Relaxed crystal structures

Ni3Al (Pm-3m), no spin, relaxed in PBE:
{"group": "Pm-3m", "cell": {"a": 3.565}, "sites": [["Al", "1a", 0, 0, 0], ["Ni", "3c", 0, 0.5, 0.5]]}

CrCo3 (Pm-3m), relaxed in PBE:
{"group": "Pm-3m", "cell": {"a": 3.516}, "sites": [["Cr", "1a", 0, 0, 0], ["Co", "3c", 0, 0.5, 0.5]]}

CrCo3 (Pm-3m), no spin, relaxed in PBE:
{"group": "Pm-3m", "cell": {"a": 3.48}, "sites": [["Cr", "1a", 0, 0, 0], ["Co", "3c", 0, 0.5, 0.5]]}

Co3As (Pm-3m), no spin, relaxed in PBE:
{"group": "Pm-3m", "cell": {"a": 3.541}, "sites": [["As", "1a", 0, 0, 0], ["Co", "3c", 0, 0.5, 0.5]]}

FeBe3 (Pm-3m), no spin, relaxed in PBE:
{"group": "Pm-3m", "cell": {"a": 3.22}, "sites": [["Fe", "1a", 0, 0, 0], ["Be", "3c", 0, 0.5, 0.5]]}
